Relaxed crystal structures

HfSn4O10 (Cmmm), relaxed in r2SCAN:
{"group": "Cmmm", "cell": {"a": 6.758, "b": 33.795, "c": 3.203}, "sites": [["Hf", "2a", 0, 0, 0], ["Hf", "2c", 0.5, 0, 0.5], ["Sn", "4i", 0, 0.3996, 0], ["Sn", "4j", 0, 0.1009, 0.5], ["Sn", "4i", 0, 0.2004, 0], ["Sn", "4j", 0, 0.3, 0.5], ["O", "4h", 0.1942, 0, 0.5], ["O", "4i", 0, 0.0619, 0], ["O", "8q", 0.3057, 0.1004, 0.5], ["O", "4i", 0, 0.3386, 0], ["O", "4i", 0, 0.4606, 0], ["O", "8q", 0.1941, 0.2003, 0.5], ["O", "4i", 0, 0.1395, 0], ["O", "4i", 0, 0.2613, 0]]}

Ba3HfSn2O9 (P4/mmm), relaxed in r2SCAN:
{"group": "P4/mmm", "cell": {"a": 4.154, "c": 12.401}, "sites": [["Hf", "1a", 0, 0, 0], ["Sn", "2g", 0, 0, 0.334], ["Ba", "2h", 0.5, 0.5, 0.1689], ["Ba", "1d", 0.5, 0.5, 0.5], ["O", "2f", 0, 0.5, 0], ["O", "2g", 0, 0, 0.1683], ["O", "4i", 0, 0.5, 0.3337], ["O", "1b", 0, 0, 0.5]]}

HfSn4O10 (Pmma), relaxed in r2SCAN:
{"group": "Pmma", "cell": {"a": 6.757, "b": 3.204, "c": 33.779}, "sites": [["Hf", "2e", 0.25, 0, 0.0505], ["Hf", "2f", 0.25, 0.5, 0.9491], ["Sn", "2e", 0.25, 0, 0.2511], ["Sn", "2f", 0.25, 0.5, 0.749], ["Sn", "2e", 0.25, 0, 0.4502], ["Sn", "2f", 0.25, 0.5, 0.5498], ["Sn", "2e", 0.25, 0, 0.6494], ["Sn", "2f", 0.25, 0.5, 0.3507], ["Sn", "2e", 0.25, 0, 0.8487], ["Sn", "2f", 0.25, 0.5, 0.1515], ["O", "4j", 0.4445, 0.5, 0.0505], ["O", "4j", 0.4441, 0.5, 0.2511], ["O", "4j", 0.4441, 0.5, 0.4502], ["O", "4j", 0.444, 0.5, 0.6494], ["O", "4j", 0.4444, 0.5, 0.8487], ["O", "2e", 0.25, 0, 0.1124], ["O", "2e", 0.25, 0, 0.9886], ["O", "2e", 0.25, 0, 0.312], ["O", "2e", 0.25, 0, 0.1902], ["O", "2e", 0.25, 0, 0.5112], ["O", "2e", 0.25, 0, 0.3893], ["O", "2e", 0.25, 0, 0.7104], ["O", "2e", 0.25, 0, 0.5884], ["O", "2e", 0.25, 0, 0.9096], ["O", "2e", 0.25, 0, 0.7877]]}
